Relaxed point defects in Mg3CdS4 (P-43m)

Each is one defect in a periodic cell, named by the atoms that it adds and removes. Nearby atoms may have rearranged, and its site needn't be the most stable one. Unless it was free, the lattice is the bulk crystal's, which may come from another functional.

Li in place of one Mg atom (Cd6LiMg17S24, charge +1), relaxed in r2SCAN:
48
Lattice="-5.7138 -5.7138 5.7138 -5.7138 5.7138 5.7138 -5.7138 0 -11.4276" pbc="T T T"
S -7.234 -1.496 -9.871
S -7.326 1.456 -7.122
Cd -5.667 0.125 -5.843
Mg -8.537 -2.643 -5.662
Mg -8.671 2.806 -5.666
S -6.939 -1.438 -4.313
S -10.017 1.411 -4.179
S -9.711 -3.622 -3.614
Mg -8.459 -0.07 -3.029
Mg -2.88 0.046 -2.94
Mg -5.723 2.839 -2.894
Li -11.898 -2.828 -2.824
Mg -11.42 2.847 -2.805
S -9.696 -2.116 -2.118
S -4.15 -1.419 -1.451
S -7.205 1.411 -1.539
S -9.932 4.261 -1.488
S -12.994 1.527 -1.412
Mg -8.411 -2.984 -0.088
Mg -8.522 2.859 -0.063
Cd -5.706 0.004 -0.038
Cd -11.743 0.304 0.315
S -9.932 -4.172 1.384
S -7.198 -1.471 1.392
S -9.874 1.443 1.423
S -12.989 -1.457 1.495
S -4.281 1.451 1.464
S -7.184 4.235 1.463
Mg -5.743 -2.822 2.844
Mg -5.737 2.819 2.846
Mg -8.547 -0.05 2.861
Mg -2.938 0.016 2.914
Mg -11.267 2.894 2.868
Mg -14.195 0.055 3.03
S -7.232 -4.201 4.223
S -9.957 -1.524 4.198
S -7.215 1.472 4.248
S -4.325 -1.459 4.29
S -12.63 1.412 4.261
S -4.298 4.247 4.289
Cd -6.11 5.439 5.462
Mg -8.615 -2.846 5.747
Cd -11.296 -0.101 5.785
Cd -5.816 -0.016 5.767
Mg -8.601 2.813 5.75
S -7.324 -1.413 7.179
S -9.984 1.485 7.239
Mg -8.626 0.008 8.599

Li in place of one Mg atom (Cd6LiMg17S24, charge +2, atomic moments summing to 0.6 μB), loosely relaxed in r2SCAN:
48
Lattice="-5.7138 -5.7138 5.7138 -5.7138 5.7138 5.7138 -5.7138 0 -11.4276" pbc="T T T"
S -7.24 -1.485 -9.86
S -7.314 1.463 -7.103
Cd -5.668 0.113 -5.824
Mg -8.515 -2.608 -5.742
Mg -8.697 2.824 -5.674
S -6.959 -1.445 -4.29
S -10.051 1.423 -4.2
S -9.648 -3.629 -3.623
Mg -8.438 0.036 -3.081
Mg -2.874 0.042 -2.929
Mg -5.729 2.848 -2.887
Li -11.909 -2.856 -2.846
Mg -11.442 2.845 -2.806
S -9.569 -2.174 -2.184
S -7.199 1.418 -1.529
S -9.957 4.238 -1.459
S -4.142 -1.417 -1.44
S -13.001 1.511 -1.417
Mg -8.375 -3.033 -0.001
Cd -5.694 0.003 -0.041
Mg -8.52 2.849 -0.045
Cd -11.763 0.326 0.347
S -9.949 -4.185 1.401
S -7.191 -1.461 1.395
S -9.874 1.438 1.43
S -12.996 -1.468 1.49
S -4.282 1.469 1.461
S -7.191 4.241 1.459
Mg -5.743 -2.82 2.846
Mg -5.752 2.821 2.844
Mg -8.545 -0.046 2.866
Mg -2.939 0.038 2.895
Mg -11.237 2.893 2.876
Mg -14.177 -0.029 3.073
S -7.237 -4.186 4.222
S -9.966 -1.511 4.193
S -7.23 1.478 4.249
S -4.332 -1.43 4.274
S -12.638 1.415 4.251
S -4.313 4.243 4.282
Cd -6.145 5.417 5.436
Mg -8.628 -2.839 5.733
Cd -5.835 -0.014 5.747
Cd -11.3 -0.099 5.793
Mg -8.599 2.814 5.766
S -7.318 -1.417 7.184
S -9.988 1.484 7.241
Mg -8.649 -0.001 8.605

Li in place of one Mg atom (Cd12LiMg35S48, charge -1), relaxed in r2SCAN:
96
Lattice="5.7138 11.4276 5.7138 5.7138 5.7138 -11.4276 -5.7138 11.4276 -5.7138" pbc="T T T"
Cd 0.04 17.189 -17.089
Mg 2.863 11.431 -14.27
Mg 0.002 14.297 -14.281
Mg 2.834 17.161 -14.296
S 1.469 15.673 -12.888
Cd -0.038 17.19 -11.478
Mg 2.884 8.589 -11.4
Cd 0.014 11.436 -11.425
Cd 5.682 11.387 -11.378
Mg 2.855 14.283 -11.429
Mg 2.836 20.016 -11.45
Cd 5.706 22.862 -11.422
S -1.462 15.679 -9.961
S 4.251 15.665 -9.954
S 1.472 18.606 -9.963
S 4.25 21.381 -9.954
S 7.187 24.325 -9.952
S 4.234 9.948 -9.942
S 1.471 12.903 -9.949
Mg 2.878 5.73 -8.554
Mg 0.008 8.575 -8.566
Li 5.709 8.566 -8.567
Mg -2.854 11.431 -8.558
Mg 2.879 11.403 -8.585
Mg 8.553 11.404 -8.551
Mg -0.002 14.292 -8.575
Mg 5.717 14.266 -8.57
Mg 2.854 17.141 -8.582
Mg 5.719 19.999 -8.568
Mg 2.86 22.86 -8.579
S 4.223 7.196 -7.199
S 7.202 9.946 -7.195
S 1.459 9.966 -7.174
S -1.469 12.911 -7.184
S 4.243 12.895 -7.178
S 1.474 15.674 -7.183
S 7.183 15.666 -7.184
S 4.244 18.608 -7.186
S 1.471 21.39 -7.185
S 7.183 21.382 -7.182
S 4.245 24.326 -7.181
Cd 5.753 11.383 -5.763
Mg 2.862 2.867 -5.71
Cd 0.014 5.721 -5.709
Mg -2.857 8.581 -5.707
Mg 2.877 8.555 -5.736
Cd -0.012 11.432 -5.711
Mg -2.881 14.271 -5.687
Mg 2.86 14.277 -5.717
Mg 8.578 14.283 -5.707
Cd -0.001 17.146 -5.715
Cd 5.721 17.144 -5.71
Mg 2.863 20.004 -5.716
S 1.473 7.191 -4.236
S -1.467 9.956 -4.233
S 4.246 9.965 -4.25
S -4.226 12.909 -4.226
S 1.467 12.902 -4.238
S 7.181 12.895 -4.247
S -1.458 15.678 -4.248
S 4.24 15.672 -4.243
S 9.962 15.673 -4.247
S 1.476 18.618 -4.244
S 7.178 18.61 -4.243
S 4.247 21.392 -4.245
Mg 2.856 5.709 -2.857
Mg 5.718 8.574 -2.877
Mg 2.861 11.424 -2.866
Mg -0.008 14.287 -2.852
Mg 5.719 14.281 -2.863
Mg 2.858 17.144 -2.853
Mg 0.005 2.861 -2.837
Mg 0 8.568 -2.849
Mg 0.007 20.005 -2.848
S 1.472 4.254 -1.463
S -1.462 7.184 -1.461
S 4.251 7.19 -1.479
S 1.477 9.959 -1.466
S -1.462 12.894 -1.463
S 4.241 12.902 -1.47
S 1.472 15.675 -1.462
S 7.178 15.667 -1.47
S -1.465 18.616 -1.474
S 4.244 18.613 -1.464
S 1.469 21.391 -1.464
Mg 2.86 8.564 0.002
Cd 0.001 11.429 0.002
Cd 5.72 11.437 0.001
Mg 2.861 14.288 0.009
S 1.479 7.182 1.466
S 4.253 9.96 1.467
S 1.479 12.893 1.479
S 7.188 12.901 1.475
S 4.251 15.677 1.474
Mg 2.87 11.425 2.872
S 4.249 12.894 4.25
